Relaxed point defects in Cd2ZnTe3 (Cc)

Each is one defect in a periodic cell, named by the atoms that it adds and removes. Nearby atoms may have rearranged, and its site needn't be the most stable one. Unless it was free, the lattice is the bulk crystal's, which may come from another functional.

Na in place of one Cd atom (Cd15NaTe24Zn8, charge +1), relaxed in r2SCAN+rVV10:
48
Lattice="-6.454 6.7708 7.3326 -6.454 -6.7708 7.3326 9.1272 6.7708 7.3512" pbc="T T T"
Te 0.455 0.58 2.275
Cd -1.238 -1.332 3.572
Te -5.218 1.17 6.297
Te -1.142 -1.106 6.368
Te -5.182 -3.312 6.464
Te 2.728 5.584 6.467
Te -1.431 3.558 6.624
Te -5.242 6.188 7.131
Cd -2.605 1.076 7.318
Cd 1.334 3.318 7.317
Zn 5.224 5.719 7.281
Cd -6.371 3.543 7.378
Zn -2.647 5.763 7.569
Te -6.359 -1.098 9.893
Te 5.256 5.731 9.957
Te -2.55 -3.641 10.076
Te -2.411 1.044 10.124
Te -6.452 3.062 10.148
Te 1.382 3.121 10.113
Te 1.53 7.865 10.128
Te -2.33 5.609 10.154
Zn -3.686 7.678 10.946
Cd -3.733 -1.277 11.002
Zn -7.681 0.917 11.007
Cd -3.782 3.342 10.983
Cd 4.015 3.442 11.049
Zn 3.993 7.776 11.021
Cd 0.089 10.099 11.024
Zn 0.055 1.052 11.06
Cd 0.331 5.521 11.071
Cd -8.032 -2.786 11.284
Te -3.865 7.782 13.593
Te -7.784 0.939 13.659
Te 0.163 0.935 13.661
Te -3.994 3.49 13.79
Te 0.069 10.314 13.822
Te 0.211 5.572 13.881
Cd -1.317 3.19 14.363
Zn 2.816 5.709 14.491
Cd -5.15 1.066 14.648
Cd -8.964 3.352 14.579
Zn -5.138 5.717 14.612
Cd -1.18 7.929 14.609
Na 1.621 2.836 15.558
Te -1.224 3.151 17.348
Te -5.227 5.694 17.277
Te -1.05 7.893 17.482
Cd -2.521 5.592 17.7

Na in place of one Cd atom (Cd31NaTe48Zn16, charge -1), relaxed in r2SCAN+rVV10:
96
Lattice="5.1173 0 -14.6745 -15.5812 0 -0.0186 -7.7906 13.5416 -0.0093" pbc="T T T"
Na -10.549 1.176 -14.69
Te -10.481 5.762 -12.066
Te -14.374 12.536 -12.051
Te -6.575 12.539 -12.07
Te -2.682 5.766 -12.046
Te -2.54 1.143 -11.87
Te -6.602 3.238 -11.873
Te 1.205 3.248 -11.894
Te -14.233 7.912 -11.882
Te -6.442 7.908 -11.872
Te -10.494 10.021 -11.882
Te -2.724 10.027 -11.885
Te -10.312 1.143 -11.805
Zn -7.857 1.075 -10.981
Zn -0.034 1.083 -11.038
Cd -11.697 3.418 -11.019
Cd -3.935 3.449 -11.03
Cd -7.856 5.615 -11.032
Cd -0.047 5.61 -11.025
Zn -11.728 7.845 -11.048
Zn -3.938 7.858 -11.034
Cd -15.632 10.221 -11.048
Cd -7.814 10.232 -11.041
Cd -11.75 12.397 -11.034
Cd -3.939 12.432 -11.006
Te -0.063 1.015 -8.38
Te -11.754 7.793 -8.392
Te -3.965 7.774 -8.378
Te -7.86 1.01 -8.337
Te -11.793 3.54 -8.205
Te -3.979 3.529 -8.217
Te -15.511 5.634 -8.224
Te -7.725 5.63 -8.208
Te -15.681 10.298 -8.228
Te -7.886 10.294 -8.225
Te -19.421 12.389 -8.204
Te -11.604 12.404 -8.218
Cd -5.228 1.149 -7.365
Zn -13.015 5.709 -7.369
Zn -5.226 5.688 -7.358
Cd -16.917 7.917 -7.361
Cd -13.006 10.107 -7.369
Zn -16.925 12.459 -7.358
Zn -9.108 12.467 -7.358
Cd -13.019 1.149 -7.342
Cd -9.122 3.332 -7.345
Cd -1.309 3.327 -7.335
Cd -9.127 7.92 -7.349
Cd -5.218 10.085 -7.349
Te -13.037 5.782 -4.728
Te -5.244 5.755 -4.704
Te -16.957 12.526 -4.705
Te -9.132 12.543 -4.715
Te -5.146 1.145 -4.57
Te -13.053 10.035 -4.559
Te -12.915 1.144 -4.533
Te -1.37 3.233 -4.536
Te -9.185 3.255 -4.533
Te -16.792 7.905 -4.547
Te -9.004 7.916 -4.535
Te -5.273 10.008 -4.548
Zn -10.423 1.081 -3.676
Zn -2.666 1.073 -3.699
Cd -6.509 3.446 -3.678
Cd -14.274 3.472 -3.663
Cd -10.421 5.638 -3.667
Cd -2.608 5.606 -3.666
Zn -6.503 7.846 -3.687
Zn -14.289 7.865 -3.705
Cd -18.19 10.199 -3.682
Cd -10.379 10.235 -3.681
Cd -14.32 12.401 -3.692
Cd -6.504 12.381 -3.629
Te -2.751 1.002 -1.098
Te -14.303 7.824 -1.057
Te -10.44 1.008 -1.026
Te -6.527 7.772 -1.039
Te -6.575 3.536 -0.87
Te -14.31 3.586 -0.896
Te -18.053 5.623 -0.874
Te -10.28 5.646 -0.858
Te -18.238 10.264 -0.878
Te -10.44 10.309 -0.873
Te -21.949 12.38 -0.874
Te -14.228 12.396 -0.881
Zn -15.524 5.709 -0.062
Zn -11.729 12.482 -0.071
Cd -7.81 1.156 -0.014
Cd -11.69 3.343 -0.02
Cd -3.891 3.309 -0.048
Zn -7.792 5.706 -0.026
Cd -19.481 7.888 -0.029
Cd -11.677 7.937 -0.019
Cd -15.581 10.094 -0.019
Cd -7.743 10.12 -0.035
Zn -19.491 12.429 -0.046
